Relaxed structures from a DFT study of a neutral Sn atom on Ga's site in clean GaAs(001)-c(4×4)β

They can include metastable forms and reference structures, such as a clean host or a free molecule. Learned potentials proposed many of the starting structures, and made any amorphous part.

A slab (As62Ga47H12Sn), relaxed in r2SCAN+rVV10 with the first 28 atoms held:
122
Lattice="11.2954 0 0 0 11.2954 0 0 0 32.5" pbc="T T F"
H 3.413 0.589 6
H 9.061 0.589 6
H 5.058 2.235 6
H 10.706 2.235 6
H 0.589 3.413 6
H 6.237 3.413 6
H 3.413 6.237 6
H 9.061 6.237 6
H 5.058 7.882 6
H 10.706 7.882 6
H 0.589 9.061 6
H 6.237 9.061 6
As 4.236 1.412 6.994
As 9.883 1.412 6.994
As 1.412 4.236 6.994
As 7.06 4.236 6.994
As 4.236 7.06 6.994
As 9.883 7.06 6.994
As 1.412 9.883 6.994
As 7.06 9.883 6.994
Ga 0 0 8.406
Ga 5.648 0 8.406
Ga 2.824 2.824 8.406
Ga 8.472 2.824 8.406
Ga 0 5.648 8.406
Ga 5.648 5.648 8.406
Ga 2.824 8.472 8.406
Ga 8.472 8.472 8.406
As 1.425 1.372 9.813
As 7.071 1.372 9.821
As 4.196 4.247 9.823
As 9.843 4.248 9.813
As 1.422 7.022 9.822
As 7.072 7.019 9.812
As 4.195 9.897 9.813
As 9.846 9.893 9.823
Ga 5.61 2.785 11.202
Ga 11.258 2.785 11.184
Ga 5.61 8.434 11.182
Ga 11.258 8.433 11.21
Ga 2.748 5.574 11.272
Ga 8.401 5.577 11.26
Ga 2.744 11.217 11.262
Ga 8.397 11.221 11.272
As 4.185 1.361 12.621
As 9.855 1.367 12.616
As 4.192 7.032 12.615
As 9.834 7.009 12.628
As 1.329 4.169 12.661
As 6.999 4.175 12.665
As 1.349 9.82 12.674
As 6.992 9.799 12.659
Ga 2.739 2.734 14.04
Ga 8.472 2.796 14.039
Ga 5.616 5.645 14.037
Ga 5.554 11.205 14.039
Ga 11.223 5.597 14.071
Ga 2.786 8.419 14.07
Ga 8.423 8.403 14.069
Ga 11.239 11.253 14.071
As 7.094 1.271 15.374
As 4.099 4.271 15.384
As 1.354 1.354 15.503
As 9.834 4.187 15.515
As 1.354 7.011 15.454
As 7.01 7.01 15.506
As 4.178 9.826 15.514
As 9.833 9.822 15.462
Sn 5.599 2.766 16.879
Ga 11.248 2.768 16.945
Ga 2.729 5.627 16.913
Ga 8.442 5.628 16.934
Ga 5.6 8.416 16.946
Ga 11.248 8.417 16.88
Ga 2.729 11.21 16.932
Ga 8.446 11.209 16.912
As 9.825 1.326 18.321
As 1.38 4.196 18.328
As 4.151 6.998 18.325
As 9.87 7.033 18.329
As 1.314 9.805 18.333
As 7.022 9.851 18.331
As 4.114 1.312 18.41
As 7.065 4.231 18.42
Ga 8.448 2.71 19.795
Ga 2.757 2.822 19.825
Ga 5.501 5.568 19.785
Ga 11.271 5.606 19.761
Ga 2.735 8.409 19.762
Ga 8.485 8.48 19.751
Ga 5.626 11.239 19.794
Ga 11.214 11.214 19.79
As 7.011 7.015 20.998
As 1.346 1.352 21.114
As 9.912 4.116 21.109
As 4.106 9.89 21.106
As 7.007 1.356 21.238
As 1.357 7.005 21.226
As 4.167 4.175 21.31
As 9.838 9.84 21.296
Ga 8.432 5.577 22.326
Ga 5.58 8.434 22.334
Ga 11.291 2.721 22.627
Ga 2.721 11.29 22.614
Ga 8.502 0.087 22.745
Ga 5.513 2.623 22.744
Ga 2.614 5.519 22.746
Ga 0.093 8.498 22.733
As 7.121 4.275 23.878
As 9.736 6.889 23.878
As 4.273 7.123 23.882
As 6.887 9.739 23.886
As 10.035 1.334 24.194
As 3.97 1.384 24.187
As 1.384 3.975 24.197
As 1.332 10.036 24.184
As 8.915 3.276 25.299
As 10.732 5.093 25.298
As 6.107 6.107 25.275
As 7.901 7.901 25.274
As 3.272 8.921 25.297
As 5.088 10.739 25.301

A slab (As62Ga47H12Sn), relaxed in r2SCAN+rVV10 with the first 28 atoms held:
122
Lattice="11.2954 0 0 0 11.2954 0 0 0 32.5" pbc="T T F"
H 3.413 0.589 6
H 9.061 0.589 6
H 5.058 2.235 6
H 10.706 2.235 6
H 0.589 3.413 6
H 6.237 3.413 6
H 3.413 6.237 6
H 9.061 6.237 6
H 5.058 7.882 6
H 10.706 7.882 6
H 0.589 9.061 6
H 6.237 9.061 6
As 4.236 1.412 6.994
As 9.883 1.412 6.994
As 1.412 4.236 6.994
As 7.06 4.236 6.994
As 4.236 7.06 6.994
As 9.883 7.06 6.994
As 1.412 9.883 6.994
As 7.06 9.883 6.994
Ga 0 0 8.406
Ga 5.648 0 8.406
Ga 2.824 2.824 8.406
Ga 8.472 2.824 8.406
Ga 0 5.648 8.406
Ga 5.648 5.648 8.406
Ga 2.824 8.472 8.406
Ga 8.472 8.472 8.406
As 1.422 1.374 9.815
As 7.069 1.374 9.819
As 4.198 4.245 9.82
As 9.844 4.247 9.816
As 1.422 7.023 9.819
As 7.072 7.02 9.815
As 4.197 9.894 9.816
As 9.847 9.893 9.82
Ga 5.615 2.79 11.205
Ga 11.258 2.785 11.194
Ga 5.61 8.433 11.192
Ga 11.253 8.428 11.206
Ga 2.749 5.574 11.263
Ga 8.397 5.574 11.264
Ga 2.749 11.221 11.258
Ga 8.396 11.221 11.263
As 4.187 1.363 12.62
As 9.833 1.376 12.618
As 4.2 7.01 12.616
As 9.833 7.009 12.628
As 1.336 4.175 12.662
As 6.999 4.175 12.672
As 1.349 9.82 12.665
As 6.997 9.806 12.66
Ga 2.797 2.79 14.04
Ga 2.766 8.386 14.04
Ga 11.206 11.233 14.041
Ga 5.61 11.263 14.039
Ga 8.436 2.775 14.07
Ga 5.596 5.61 14.068
Ga 11.22 5.594 14.07
Ga 8.419 8.399 14.069
As 1.283 1.435 15.425
As 4.259 9.755 15.437
As 7.018 1.355 15.458
As 4.183 4.196 15.466
As 9.818 4.194 15.509
As 1.362 6.994 15.459
As 7.018 6.994 15.501
As 9.816 9.829 15.467
Ga 5.633 2.801 16.856
Ga 2.763 5.593 16.889
Ga 11.215 8.383 16.856
Ga 8.412 11.242 16.889
Ga 11.214 2.802 16.969
Ga 8.41 5.595 16.955
Ga 5.634 8.382 16.971
Sn 2.762 11.243 16.965
As 9.807 1.328 18.32
As 1.388 4.203 18.327
As 6.995 4.157 18.336
As 4.153 6.98 18.324
As 9.853 7.015 18.329
As 7.03 9.857 18.331
As 4.284 1.478 18.406
As 1.236 9.725 18.414
Ga 8.411 2.739 19.761
Ga 2.769 2.832 19.823
Ga 5.532 5.531 19.751
Ga 11.269 5.602 19.761
Ga 2.763 8.37 19.795
Ga 8.482 8.476 19.751
Ga 5.638 11.249 19.794
Ga 11.175 11.243 19.823
As 7.006 7.005 20.985
As 1.357 1.357 21.105
As 9.899 4.111 21.092
As 4.111 9.899 21.099
As 7.019 1.362 21.24
As 1.353 6.991 21.24
As 4.176 4.185 21.31
As 9.826 9.835 21.311
Ga 8.432 5.578 22.318
Ga 5.582 8.43 22.323
Ga 11.286 2.725 22.61
Ga 2.72 11.289 22.613
Ga 5.513 2.623 22.74
Ga 0.092 8.496 22.74
Ga 8.496 0.091 22.755
Ga 2.624 5.512 22.755
As 7.124 4.274 23.875
As 9.736 6.885 23.875
As 4.275 7.127 23.88
As 6.882 9.737 23.883
As 10.044 1.335 24.19
As 3.969 1.385 24.183
As 1.381 3.965 24.19
As 1.331 10.039 24.184
As 8.92 3.274 25.295
As 10.737 5.09 25.294
As 6.11 6.108 25.27
As 7.903 7.901 25.27
As 3.271 8.923 25.297
As 5.085 10.74 25.296

A slab (As62Ga47H12Sn, net moment 0.9 μB), relaxed in r2SCAN+rVV10 with the first 28 atoms held:
122
Lattice="11.2954 0 0 0 11.2954 0 0 0 32.5" pbc="T T F"
H 3.413 0.589 6
H 9.061 0.589 6
H 5.058 2.235 6
H 10.706 2.235 6
H 0.589 3.413 6
H 6.237 3.413 6
H 3.413 6.237 6
H 9.061 6.237 6
H 5.058 7.882 6
H 10.706 7.882 6
H 0.589 9.061 6
H 6.237 9.061 6
As 4.236 1.412 6.994
As 9.883 1.412 6.994
As 1.412 4.236 6.994
As 7.06 4.236 6.994
As 4.236 7.06 6.994
As 9.883 7.06 6.994
As 1.412 9.883 6.994
As 7.06 9.883 6.994
Ga 0 0 8.406
Ga 5.648 0 8.406
Ga 2.824 2.824 8.406
Ga 8.472 2.824 8.406
Ga 0 5.648 8.406
Ga 5.648 5.648 8.406
Ga 2.824 8.472 8.406
Ga 8.472 8.472 8.406
As 1.423 1.373 9.82
As 7.077 1.363 9.819
As 4.197 4.246 9.824
As 9.855 4.24 9.813
As 1.413 7.026 9.818
As 7.07 7.021 9.816
As 4.191 9.905 9.813
As 9.845 9.893 9.826
Ga 5.587 2.75 11.189
Ga 11.258 2.779 11.21
Ga 8.429 5.594 11.246
Ga 11.258 8.438 11.219
Ga 5.632 8.468 11.177
Ga 2.714 5.55 11.255
Ga 2.744 11.221 11.274
Ga 8.403 11.22 11.284
As 4.187 1.352 12.644
As 9.851 1.361 12.64
As 7.079 4.091 12.605
As 9.843 7.01 12.642
As 4.112 7.101 12.555
As 1.332 4.162 12.688
As 1.341 9.829 12.684
As 6.991 9.818 12.685
Ga 2.739 2.719 14.072
Ga 8.47 2.74 14.118
Sn 5.592 5.612 14.101
Ga 11.224 5.593 14.096
Ga 2.759 8.45 14.116
Ga 8.459 8.439 14.071
Ga 5.58 11.238 14.095
Ga 11.241 11.257 14.097
As 1.354 1.345 15.529
As 7.012 1.346 15.482
As 9.835 4.186 15.538
As 1.357 7.002 15.482
As 4.183 9.837 15.537
As 9.837 9.841 15.493
As 4.094 4.095 15.573
As 7.103 7.093 15.612
Ga 5.619 2.727 16.939
Ga 2.726 5.609 16.947
Ga 11.253 8.424 16.907
Ga 8.422 11.244 16.916
Ga 11.251 2.765 16.97
Ga 8.448 5.575 17.017
Ga 5.585 8.45 17.008
Ga 2.763 11.241 16.977
As 9.826 1.327 18.343
As 4.155 6.984 18.348
As 1.328 9.819 18.35
As 4.189 1.376 18.359
As 6.985 4.147 18.355
As 1.378 4.182 18.366
As 9.879 7.032 18.356
As 7.033 9.872 18.364
Ga 8.417 2.734 19.77
Ga 2.789 2.782 19.821
Ga 5.522 5.52 19.773
Ga 11.273 5.602 19.786
Ga 2.741 8.41 19.769
Ga 8.495 8.487 19.771
Ga 11.228 11.227 19.813
Ga 5.603 11.272 19.786
As 7.009 7.003 20.981
As 9.894 4.113 21.109
As 4.116 9.891 21.109
As 1.36 1.354 21.159
As 7.01 1.36 21.233
As 1.366 7.005 21.233
As 4.163 4.159 21.323
As 9.855 9.851 21.32
Ga 8.424 5.583 22.322
Ga 5.588 8.421 22.319
Ga 11.273 2.739 22.639
Ga 2.742 11.267 22.641
Ga 8.509 0.114 22.741
Ga 5.512 2.603 22.744
Ga 2.606 5.507 22.745
Ga 0.119 8.505 22.74
As 7.098 4.289 23.873
As 9.726 6.914 23.863
As 4.295 7.094 23.871
As 6.918 9.721 23.863
As 4.028 1.326 24.221
As 9.992 1.386 24.224
As 1.331 4.022 24.222
As 1.39 9.985 24.225
As 8.881 3.318 25.329
As 10.696 5.137 25.325
As 6.116 6.112 25.295
As 7.911 7.908 25.287
As 3.325 8.875 25.328
As 5.143 10.692 25.325

A slab (As62Ga47H12Sn, net moment 0.9 μB), relaxed in r2SCAN+rVV10 with the first 28 atoms held:
122
Lattice="11.2954 0 0 0 11.2954 0 0 0 32.5" pbc="T T F"
H 3.413 0.589 6
H 9.061 0.589 6
H 5.058 2.235 6
H 10.706 2.235 6
H 0.589 3.413 6
H 6.237 3.413 6
H 3.413 6.237 6
H 9.061 6.237 6
H 5.058 7.882 6
H 10.706 7.882 6
H 0.589 9.061 6
H 6.237 9.061 6
As 4.236 1.412 6.994
As 9.883 1.412 6.994
As 1.412 4.236 6.994
As 7.06 4.236 6.994
As 4.236 7.06 6.994
As 9.883 7.06 6.994
As 1.412 9.883 6.994
As 7.06 9.883 6.994
Ga 0 0 8.406
Ga 5.648 0 8.406
Ga 2.824 2.824 8.406
Ga 8.472 2.824 8.406
Ga 0 5.648 8.406
Ga 5.648 5.648 8.406
Ga 2.824 8.472 8.406
Ga 8.472 8.472 8.406
As 1.433 1.367 9.814
As 7.07 1.373 9.822
As 9.845 4.247 9.817
As 4.187 4.252 9.82
As 1.422 7.021 9.825
As 7.065 7.031 9.812
As 4.197 9.895 9.82
As 9.85 9.885 9.819
Ga 5.575 2.762 11.19
Ga 11.292 2.809 11.179
Ga 8.418 5.606 11.246
Ga 5.603 8.434 11.207
Ga 11.263 8.433 11.219
Ga 2.747 5.579 11.284
Ga 2.75 11.216 11.274
Ga 8.374 11.188 11.255
As 9.92 1.291 12.558
As 4.178 1.361 12.644
As 6.917 4.252 12.604
As 4.184 7.03 12.637
As 9.835 7.019 12.642
As 1.345 4.169 12.688
As 1.36 9.81 12.684
As 6.984 9.805 12.686
Ga 2.772 2.759 14.092
Sn 8.437 2.773 14.109
Ga 5.559 5.645 14.114
Ga 11.258 5.634 14.078
Ga 2.79 8.418 14.099
Ga 8.419 8.405 14.091
Ga 5.54 11.205 14.075
Ga 11.273 11.225 14.114
As 1.368 1.358 15.522
As 4.171 4.19 15.486
As 1.371 7.015 15.491
As 7.009 7.013 15.524
As 4.169 9.824 15.544
As 9.825 9.827 15.486
As 6.917 1.268 15.569
As 9.916 4.282 15.628
Ga 5.555 2.792 16.939
Ga 2.76 5.593 16.916
Ga 11.251 8.426 16.908
Ga 8.438 11.21 16.947
Ga 11.287 2.75 17.004
Ga 8.385 5.64 17.017
Ga 5.601 8.416 16.974
Ga 2.761 11.243 16.977
As 4.153 6.987 18.341
As 9.824 1.33 18.351
As 4.176 1.39 18.359
As 1.402 4.195 18.367
As 6.98 4.154 18.355
As 9.864 7.047 18.357
As 1.323 9.825 18.35
As 7.022 9.849 18.363
Ga 8.409 2.742 19.772
Ga 2.786 2.786 19.837
Ga 5.515 5.529 19.771
Ga 11.268 5.607 19.771
Ga 2.741 8.411 19.762
Ga 8.491 8.493 19.787
Ga 11.228 11.227 19.822
Ga 5.6 11.276 19.77
As 7.005 7.004 20.987
As 9.894 4.119 21.104
As 4.112 9.898 21.101
As 1.353 1.359 21.167
As 7.005 1.361 21.228
As 1.359 7.01 21.225
As 4.163 4.166 21.329
As 9.851 9.859 21.329
Ga 8.423 5.584 22.322
Ga 5.583 8.43 22.316
Ga 11.267 2.745 22.643
Ga 2.74 11.27 22.64
Ga 8.503 0.122 22.746
Ga 5.51 2.605 22.744
Ga 2.599 5.513 22.741
Ga 0.117 8.507 22.741
As 7.098 4.29 23.874
As 9.723 6.917 23.864
As 4.287 7.103 23.866
As 6.911 9.728 23.863
As 4.024 1.33 24.221
As 9.985 1.395 24.229
As 1.327 4.03 24.222
As 1.388 9.989 24.225
As 8.88 3.327 25.338
As 10.693 5.143 25.33
As 6.106 6.115 25.286
As 7.904 7.911 25.283
As 3.321 8.88 25.33
As 5.136 10.696 25.329

A slab (As62Ga47H12Sn, net moment 0.9 μB), relaxed in r2SCAN+rVV10 with the first 28 atoms held:
122
Lattice="11.2954 0 0 0 11.2954 0 0 0 32.5" pbc="T T F"
H 3.413 0.589 6
H 9.061 0.589 6
H 5.058 2.235 6
H 10.706 2.235 6
H 0.589 3.413 6
H 6.237 3.413 6
H 3.413 6.237 6
H 9.061 6.237 6
H 5.058 7.882 6
H 10.706 7.882 6
H 0.589 9.061 6
H 6.237 9.061 6
As 4.236 1.412 6.994
As 9.883 1.412 6.994
As 1.412 4.236 6.994
As 7.06 4.236 6.994
As 4.236 7.06 6.994
As 9.883 7.06 6.994
As 1.412 9.883 6.994
As 7.06 9.883 6.994
Ga 0 0 8.406
Ga 5.648 0 8.406
Ga 2.824 2.824 8.406
Ga 8.472 2.824 8.406
Ga 0 5.648 8.406
Ga 5.648 5.648 8.406
Ga 2.824 8.472 8.406
Ga 8.472 8.472 8.406
As 1.423 1.374 9.818
As 7.08 1.367 9.818
As 4.197 4.246 9.823
As 9.835 4.252 9.814
As 1.416 7.031 9.819
As 7.07 7.021 9.818
As 4.202 9.886 9.813
As 9.845 9.895 9.826
Ga 5.644 2.808 11.189
Ga 11.224 2.764 11.18
Ga 5.615 8.433 11.206
Ga 11.251 8.434 11.22
Ga 2.726 11.187 11.247
Ga 2.77 5.607 11.257
Ga 8.395 5.579 11.272
Ga 8.398 11.217 11.283
As 4.267 1.282 12.56
As 9.832 1.372 12.643
As 1.26 4.247 12.607
As 4.196 7.029 12.641
As 9.823 7.019 12.638
As 7.003 4.176 12.685
As 1.347 9.813 12.689
As 6.997 9.803 12.68
Sn 2.771 2.753 14.106
Ga 8.433 2.775 14.095
Ga 5.625 5.646 14.069
Ga 11.187 5.629 14.12
Ga 2.789 8.419 14.096
Ga 8.418 8.403 14.094
Ga 5.609 11.206 14.117
Ga 11.2 11.221 14.072
As 7.014 1.355 15.482
As 9.814 4.188 15.538
As 1.359 7.012 15.483
As 7.016 7.013 15.53
As 4.178 9.825 15.537
As 9.812 9.822 15.493
As 1.266 1.265 15.611
As 4.267 4.278 15.573
Ga 5.629 2.745 16.938
Ga 2.735 5.626 16.947
Ga 11.245 8.423 16.907
Ga 8.413 11.243 16.915
Ga 11.206 2.791 17.006
Ga 8.404 5.601 16.982
Ga 5.603 8.413 16.974
Ga 2.782 11.205 17.013
As 9.858 7.029 18.34
As 7.022 9.86 18.347
As 9.805 1.325 18.359
As 4.187 1.391 18.35
As 1.384 4.189 18.358
As 6.991 4.155 18.363
As 4.153 6.998 18.356
As 1.317 9.807 18.366
Ga 8.405 2.74 19.786
Ga 2.783 2.785 19.823
Ga 5.516 5.523 19.772
Ga 11.262 5.608 19.77
Ga 2.738 8.407 19.786
Ga 8.488 8.489 19.763
Ga 11.221 11.229 19.821
Ga 5.601 11.269 19.77
As 7.004 7.007 20.981
As 9.895 4.118 21.109
As 4.112 9.901 21.109
As 1.355 1.358 21.159
As 6.997 1.357 21.233
As 1.353 7.002 21.233
As 4.157 4.162 21.323
As 9.845 9.85 21.319
Ga 8.421 5.588 22.32
Ga 5.584 8.427 22.317
Ga 11.269 2.743 22.641
Ga 2.737 11.273 22.642
Ga 8.499 0.113 22.741
Ga 5.502 2.602 22.745
Ga 2.596 5.505 22.746
Ga 0.108 8.504 22.74
As 7.093 4.289 23.867
As 9.718 6.915 23.869
As 4.284 7.099 23.864
As 6.909 9.723 23.868
As 4.017 1.331 24.226
As 9.984 1.387 24.22
As 1.326 4.021 24.228
As 1.381 9.988 24.221
As 8.872 3.317 25.327
As 10.688 5.134 25.329
As 6.102 6.111 25.287
As 7.898 7.906 25.289
As 3.313 8.877 25.326
As 5.129 10.694 25.328
